Relaxed crystal structures

Ba2PbO4 (I4/mmm), relaxed in B3LYP:
{"group": "I4/mmm", "cell": {"a": 4.376, "c": 13.357}, "sites": [["Ba", "4e", 0, 0, 0.3554], ["Pb", "2a", 0, 0, 0], ["O", "4c", 0, 0.5, 0], ["O", "4e", 0, 0, 0.1621]]}

BaZrO3 (Pm-3m), relaxed in B3LYP:
{"group": "Pm-3m", "cell": {"a": 4.232}, "sites": [["Ba", "1a", 0, 0, 0], ["Zr", "1b", 0.5, 0.5, 0.5], ["O", "3c", 0, 0.5, 0.5]]}

BaTeO3 (P21/m), relaxed in B3LYP:
{"group": "P2_1/m", "cell": {"a": 4.657, "b": 6.082, "c": 7.325, "beta": 107.08}, "sites": [["Ba", "2e", 0.1589, 0.25, 0.3158], ["Te", "2e", 0.4313, 0.25, 0.848], ["O", "2e", 0.8485, 0.25, 0.8958], ["O", "4f", 0.3279, 0.0165, 0.6733]]}

BaMgO2 (P3121), relaxed in B3LYP:
{"group": "P3_121", "cell": {"a": 5.948, "c": 6.798}, "sites": [["Ba", "3a", 0.3449, 0, "1/3"], ["Mg", "3b", 0.4265, 0, "5/6"], ["O", "6c", 0.1323, 0.7039, 0.96]]}

BaPbO3 (Imma), relaxed in B3LYP:
{"group": "Imma", "cell": {"a": 6.107, "b": 8.609, "c": 6.163}, "sites": [["Ba", "4e", 0, 0.25, 0.4943], ["Pb", "4a", 0, 0, 0], ["O", "4e", 0, 0.25, 0.9319], ["O", "8g", 0.25, 0.0379, 0.25]]}

BaPbO3 (Imma), relaxed in HSEsol:
{"group": "Imma", "cell": {"a": 5.961, "b": 8.411, "c": 6.027}, "sites": [["Ba", "4e", 0, 0.25, 0.4955], ["Pb", "4a", 0, 0, 0], ["O", "4e", 0, 0.25, 0.9366], ["O", "8g", 0.25, 0.0349, 0.25]]}

Ba3Zr2O7 (I4/mmm), relaxed in B3LYP:
{"group": "I4/mmm", "cell": {"a": 4.232, "c": 22.026}, "sites": [["Ba", "2a", 0, 0, 0], ["Ba", "4e", 0, 0, 0.1862], ["Zr", "4e", 0, 0, 0.4029], ["O", "2b", 0, 0, 0.5], ["O", "4e", 0, 0, 0.3075], ["O", "8g", 0, 0.5, 0.0962]]}

Ba3Hf2O7 (I4/mmm), relaxed in B3LYP:
{"group": "I4/mmm", "cell": {"a": 4.211, "c": 22.006}, "sites": [["Ba", "2a", 0, 0, 0], ["Ba", "4e", 0, 0, 0.1863], ["Hf", "4e", 0, 0, 0.4032], ["O", "2b", 0, 0, 0.5], ["O", "4e", 0, 0, 0.3081], ["O", "8g", 0, 0.5, 0.096]]}

Ba2HfO4 (I4/mmm), relaxed in B3LYP:
{"group": "I4/mmm", "cell": {"a": 4.205, "c": 13.599}, "sites": [["Ba", "4e", 0, 0, 0.352], ["Hf", "2a", 0, 0, 0], ["O", "4c", 0, 0.5, 0], ["O", "4e", 0, 0, 0.1558]]}

BaMoO4 (I41/a), relaxed in B3LYP:
{"group": "I4_1/a", "origin": 2, "cell": {"a": 5.683, "c": 12.943}, "sites": [["Ba", "4a", 0, 0.25, 0.125], ["Mo", "4b", 0, 0.25, 0.625], ["O", "16f", 0.1161, 0.0184, 0.7011]]}

BaWO4 (I41/a), relaxed in B3LYP:
{"group": "I4_1/a", "origin": 2, "cell": {"a": 5.714, "c": 12.895}, "sites": [["Ba", "4a", 0, 0.25, 0.125], ["W", "4b", 0, 0.25, 0.625], ["O", "16f", 0.12, 0.0195, 0.7021]]}
